Relaxed structures from a DFT study of NbB2 (P6/mmm)

They can include metastable forms and reference structures, such as a clean host or a free molecule. Learned potentials proposed many of the starting structures, and made any amorphous part.

A crystal (2 B and 1 Nb atoms), relaxed in rev-vdW-DF2:
3
Lattice="3.1012 0 0 -1.5506 2.6857 0 0 0 3.3276" pbc="T T T"
Nb 0 0 0
B 1.551 0.895 1.664
B 0 1.79 1.664
